Relaxed surfaces of RaGe7N10 (Pc)

Miller indices refer to the conventional cell with roughly a = 7.3 Å, b = 7.1 Å, c = 10.2 Å, beta = 106.1°. A slab's termination, or an adsorbate's site, needn't be the most stable one. Unless it was free, the lattice is the bulk crystal's, which may come from another functional.

A (100) slab (28 Ge, 40 N and 4 Ra atoms), relaxed in r2SCAN with the first 28 atoms held:
72
Lattice="7.0621 0 0 0 10.178 0 0 0 29.8938" pbc="T T F"
N 0.884 3.157 12.223
N 6.178 8.246 12.223
Ge 2.561 3.208 12.892
Ge 4.501 8.297 12.892
N 2.896 5.016 13.172
N 4.166 10.105 13.172
N 6.03 5.001 13.564
N 1.032 10.09 13.564
Ge 2.648 0.367 14.167
Ge 4.414 5.456 14.167
N 2.781 2.239 14.431
N 4.281 7.328 14.431
Ra 6.372 1.982 14.947
Ra 0.69 7.071 14.947
N 4.123 4.568 15.768
N 2.939 9.657 15.768
Ge 2.765 3.293 15.977
Ge 4.297 8.382 15.977
N 1.124 3.986 16.185
N 5.938 9.075 16.185
N 3.555 2.106 17.184
N 3.507 7.195 17.184
Ge 2.69 0.503 17.278
Ge 4.372 5.592 17.278
N 0.897 0.774 17.428
N 6.166 5.863 17.428
Ge 0.213 4.357 17.667
Ge 6.85 9.446 17.667
Ra 6.015 10.087 8.47
N 3.009 7.793 8.65
N 4.2 2.475 8.737
N 5.937 7.268 9.215
N 1.06 1.725 9.273
Ge 4.27 6.728 9.271
Ge 2.8 1.635 9.455
Ge 4.45 3.626 10.108
N 3.576 0.093 10.183
N 3.64 5.259 10.196
Ge 2.665 8.682 10.176
N 6.179 3.85 10.499
N 0.889 8.943 10.463
Ge 0.18 2.36 10.698
Ge 6.926 7.396 10.697
N 6.227 0.929 11.337
N 0.835 6.043 11.444
N 3.621 2.537 11.525
Ge 4.436 0.876 11.628
Ge 2.64 5.958 11.596
N 3.278 7.675 11.674
Ge 6.849 4.652 12.037
Ge 0.219 9.729 12.036
N 6.264 2.936 18.297
N 0.799 8.072 18.409
Ge 4.464 2.902 18.616
Ge 2.613 7.957 18.569
N 3.819 4.601 18.704
N 3.24 9.664 18.705
Ge 0.172 1.554 19.014
Ge 6.872 6.61 19.003
N 0.997 5.238 19.097
N 6.115 0.088 19.212
Ge 4.429 0.162 19.96
Ge 2.598 5.208 19.962
N 4.085 1.956 20.159
N 2.925 7.042 20.184
N 6.114 7.158 20.541
N 1.116 1.571 20.553
Ge 2.494 2.63 20.82
Ge 4.504 7.733 20.833
Ra 0.889 9.162 21.379
N 2.631 4.242 21.464
N 4.192 9.357 21.482

A (010) slab (28 Ge, 40 N and 4 Ra atoms), relaxed in r2SCAN:
72
Lattice="7.2723 0 0 -2.8233 9.7786 0 0 0 29.619" pbc="T T F"
Ge 0.072 8.326 7.595
Ge 3.717 1.016 8.311
N 2.138 1.868 8.477
N 1.741 5.987 8.741
N 1.888 7.196 8.723
N 5.127 1.978 8.939
Ra -1.256 4.881 8.985
N -0.962 7.909 9.017
Ge 1.896 2.138 10.208
Ge 6.12 1.414 10.308
Ge 2.881 8.035 10.33
N 4.031 9.43 10.431
Ge 2.396 5.159 10.484
Ge -1.438 8.836 10.469
N 0.155 2.704 10.641
N 3.673 6.424 10.77
N 2.937 3.509 10.958
N 2.197 0.574 11.232
N 0.772 5.434 11.297
N 1.529 8.364 11.508
N 5.067 1.521 11.904
N 5.501 4.537 11.987
N -1.29 7.624 11.958
Ge 3.776 0.218 12.127
Ge 0.009 3.907 12.086
Ge 0.44 7.03 12.146
Ge 4.268 3.179 12.195
Ge 4.75 6.279 12.273
N 0.382 3.337 13.728
N 3.49 0.055 13.942
N 3.605 3.063 13.879
N 4.039 6.503 13.88
N 0.725 6.793 13.922
Ra 0.116 0.096 14.01
Ge 1.926 3.425 14.614
Ge 2.445 6.452 14.653
Ge 3.856 1.563 14.966
Ge 0.514 8.315 15.005
Ra -1.295 4.985 15.609
N 5.451 1.614 15.739
N 2.137 1.904 15.697
N 2.078 4.945 15.677
N 2.193 7.952 15.74
N -1.029 8.226 15.891
Ge 6.161 1.389 17.346
Ge 2.856 8.068 17.424
Ge 1.851 2.14 17.473
Ge 2.364 5.108 17.492
Ge -1.403 8.796 17.533
N 4.089 9.426 17.632
N 0.122 2.734 17.661
N 3.656 6.41 17.715
N 2.941 3.475 18.111
N 2.183 0.545 18.322
N 0.785 5.463 18.387
N 1.525 8.398 18.661
N 5.084 1.534 18.849
N -1.257 7.594 18.978
Ge 3.807 0.27 19.135
Ge -0.027 3.947 19.15
N 5.443 4.54 19.188
Ge 4.292 3.145 19.289
Ge 4.708 6.303 19.311
Ge 0.485 7.027 19.411
N 0.45 3.02 20.602
Ra -2.668 9.771 20.634
N 3.716 6.867 20.68
N 3.152 1.098 20.878
N 3.299 2.306 20.896
N 0.727 6.758 21.142
Ge 2.305 5.906 21.308
Ge 1.484 3.436 22.024

A (100) slab (28 Ge, 40 N and 4 Ra atoms), relaxed in r2SCAN with the first 22 atoms held:
72
Lattice="7.0621 0 0 0 10.178 0 0 0 29.3783" pbc="T T F"
N 0.884 3.157 12.223
N 6.178 8.246 12.223
Ge 2.561 3.208 12.892
Ge 4.501 8.297 12.892
N 2.896 5.016 13.172
N 4.166 10.105 13.172
N 6.03 5.001 13.564
N 1.032 10.09 13.564
Ge 2.648 0.367 14.167
Ge 4.414 5.456 14.167
N 2.781 2.239 14.431
N 4.281 7.328 14.431
Ra 6.372 1.982 14.947
Ra 0.69 7.071 14.947
N 4.123 4.568 15.768
N 2.939 9.657 15.768
Ge 2.765 3.293 15.977
Ge 4.297 8.382 15.977
N 1.124 3.986 16.185
N 5.938 9.075 16.185
N 3.555 2.106 17.184
N 3.507 7.195 17.184
Ra 0.985 5.033 8.511
Ra 6.077 10.122 8.511
N 4.259 2.425 8.697
N 2.803 7.514 8.697
Ge 2.802 1.38 8.98
Ge 4.26 6.469 8.98
N 1.131 2.064 9.188
N 5.931 7.153 9.188
N 3.566 0.038 10.116
N 3.497 5.127 10.116
Ge 4.382 3.509 10.157
Ge 2.681 8.598 10.157
N 6.168 3.841 10.439
N 0.894 8.93 10.439
Ge 0.189 2.334 10.721
Ge 6.873 7.423 10.721
N 6.224 0.874 11.235
N 0.838 5.963 11.235
Ge 4.398 0.857 11.604
Ge 2.664 5.946 11.604
N 3.765 2.561 11.653
N 3.298 7.65 11.653
Ge 6.821 4.64 12.044
Ge 0.241 9.729 12.044
Ge 2.676 0.509 17.303
Ge 4.386 5.598 17.303
N 0.877 0.776 17.402
N 6.185 5.865 17.402
Ge 0.235 4.369 17.673
Ge 6.827 9.458 17.673
N 6.274 2.943 18.253
N 0.788 8.032 18.253
Ge 4.485 2.89 18.618
Ge 2.577 7.979 18.618
N 3.806 4.571 18.678
N 3.256 9.66 18.678
Ge 0.167 1.552 19.012
Ge 6.896 6.641 19.012
N 6.017 0.179 19.061
N 1.045 5.268 19.061
Ge 4.43 0.152 19.949
Ge 2.632 5.241 19.949
N 4.065 1.946 20.146
N 2.997 7.035 20.146
N 1.008 1.722 20.559
N 6.054 6.811 20.559
Ge 2.478 2.599 20.802
Ge 4.584 7.688 20.802
N 2.636 4.233 21.441
N 4.427 9.322 21.441

A (11-1) slab (42 Ge, 60 N and 6 Ra atoms), relaxed in r2SCAN with the first 42 atoms held:
108
Lattice="10.137 0 0 3.1917 10.2581 0 0 0 30.2556" pbc="T T F"
Ge 5.399 9.578 12.286
Ra 3.732 6.084 12.394
N 9.953 4.633 12.637
Ge 12.381 10.255 12.591
N 6.248 4.551 12.79
N 9.235 1.749 13.236
N 3.141 2.925 13.293
Ge 10.416 7.913 13.742
Ge 7.089 8.13 13.83
Ra 5.706 1.422 13.865
N 11.545 9.358 14.009
N 6.158 9.742 13.989
N 8.783 8.372 14.296
Ge 10.042 4.901 14.443
Ge 6.708 5.122 14.41
N 11.063 6.402 14.685
N 6.138 6.851 14.786
Ge 2.522 3.167 14.949
Ge 9.743 1.938 14.998
N 10.827 3.408 15.226
N 8.402 4.996 15.195
N 0.464 0.382 15.409
Ge 2.269 0.117 15.53
Ge 12.616 9.239 15.502
N 3.246 4.737 15.613
N 3.336 7.633 15.619
N 6.07 3.96 15.751
N 2.983 1.714 16.075
N 8.288 2.134 16.084
Ge 2.19 6.223 16.053
Ge 5.086 7.436 16.16
Ge 7.791 3.863 16.549
N 5.694 0.675 16.742
Ge 4.664 4.51 16.766
N 5.78 9.027 16.772
N 11.524 9.465 16.939
Ge 7.424 0.85 17.116
Ra 8.949 7.615 17.223
Ge 4.27 1.528 17.42
N 5.033 6.163 17.466
N 11.465 6.082 17.619
N 4.315 3.28 18.066
N 7.953 2.23 6.878
N 8.605 1.619 7.508
N 3.45 6.159 8.481
N 4.444 1.618 8.616
Ge 5.081 6.248 9.115
Ge 12.079 6.725 9.191
N 11.568 8.412 9.225
Ra 3.937 10.047 9.186
N 5.939 7.766 9.322
Ge 1.526 3.609 9.368
Ge 4.68 3.102 9.693
N 5.77 4.666 9.769
N 11.101 5.428 9.977
Ge 4.549 0.525 10.079
N 8.548 9.107 10.244
N 3.146 3.651 10.503
Ge 7.31 7.734 10.542
Ge 10.377 8.806 10.542
Ge 7.244 1.73 10.818
N 8.179 3.219 10.839
N 8.178 6.125 10.778
N 0.845 2.405 10.88
N 5.526 1.909 11.032
N 2.991 0.572 11.149
N 7.904 0.136 11.241
Ge 7.056 4.717 11.173
Ge 9.936 5.926 11.303
Ge 2.544 2.358 11.686
Ge 9.673 2.984 11.936
N 10.581 7.538 11.919
N 3.654 9.349 11.932
N 6.361 7.977 12.107
N 8.322 4.546 18.114
Ra 10.932 3.143 18.444
Ge 5.444 9.508 18.558
Ge 12.222 9.662 18.69
N 3.483 0.588 18.84
N 8.143 1.039 18.825
N 3.813 9.933 19.133
Ge 5.028 6.374 19.285
Ge 11.907 6.643 19.265
N 6.045 7.928 19.541
N 11.291 8.356 19.635
Ge 7.652 4.635 19.774
Ge 4.793 3.406 19.864
N 5.844 4.901 20.044
N 3.431 6.487 20.079
N 5.666 1.882 20.369
Ge 7.568 7.764 20.445
Ge 4.422 0.529 20.466
Ge 7.513 1.543 20.486
N 11.202 5.396 20.49
N 8.366 6.193 20.562
N 8.563 9.204 20.579
N 8.281 3.236 20.843
N 3.221 3.563 20.811
Ge 10.38 8.942 21.218
Ge 2.798 5.353 21.562
Ge 9.953 6.127 21.624
N 7.96 0.254 21.655
N 3.091 0.574 21.717
Ge 2.414 2.197 21.66
Ra 3.615 9.538 21.909
N 10.807 2.245 21.996
Ge 9.692 3.64 21.951
N 10.328 7.636 22.46

A (011) slab (28 Ge, 40 N and 4 Ra atoms), relaxed in r2SCAN with the first 27 atoms held:
72
Lattice="7.2723 0 0 -2.8233 12.0621 0 0 0 27.0269" pbc="T T F"
Ge 6.087 3.7 11.611
N 3.969 10.036 11.648
N 2.195 2.493 11.857
N 0.648 10.155 11.9
Ge 1.841 4.269 12.073
Ra -1.4 7.727 12.104
N 2.076 7.659 12.211
Ge 2.392 9.491 12.251
Ge 3.769 1.685 12.374
N 0.106 4.58 12.605
N 5.008 2.929 12.927
N 2.919 5.035 13.342
N 3.488 0.517 13.75
Ge 0.46 10.732 13.685
Ra 0.012 0.436 13.848
Ge 2.357 6.721 13.753
N 2.17 10.05 14.02
Ge 4.238 4.079 14.17
N -1.067 10.154 14.392
Ge -0.047 4.826 14.458
N 0.783 6.484 14.682
N 5.448 5.309 14.787
N 3.596 7.637 14.76
N 3.581 2.986 15.45
N 0.345 3.372 15.432
Ge 3.804 1.131 15.475
Ge 2.827 9.178 15.46
N 3.701 4.662 7.933
N 5.08 2.091 8.186
Ge 4.374 8.045 8.219
Ge 3.515 2.916 8.287
Ra -0.143 4.382 8.307
Ge 2.627 10.38 8.255
N 1.869 2.373 8.718
N 0.962 10.501 9.048
N 3.583 11.691 9.09
Ge -0.067 9.007 9.15
N -1.801 9.358 9.239
Ge 5.637 1.231 9.631
Ge 3.84 5.27 9.629
N 0.423 7.405 9.603
N 3.618 7.171 9.666
Ge 4.725 10.783 10.218
Ge 1.381 1.78 10.332
N 2.09 5.137 10.484
Ge 1.972 6.976 10.482
N -0.41 2.245 10.624
N 5.374 4.958 10.551
Ge 0.48 11.43 10.6
N -1.255 12.006 10.704
N 4.395 0.762 10.932
Ge 4.665 6.622 15.929
Ge -1.443 9.617 16.067
N 5.344 0.707 16.225
Ge 1.888 2.971 16.311
N 4.068 10.195 16.341
N 2.121 1.068 16.356
Ge 0.446 7.224 16.383
N -1.293 7.827 16.383
N 1.458 8.789 16.606
N 3.922 5.729 17.287
Ge 3.297 11.598 17.305
N -0.563 10.505 17.532
Ge 1.511 0.102 17.703
Ra 5.952 3.618 17.668
Ge 2.26 5.258 17.708
N 0.664 6.042 17.693
Ge 1.188 10.137 17.781
N 2.052 3.504 18.031
N -0.055 0.408 18.433
N 3.211 0.938 19.718
N 3.897 1.566 20.291
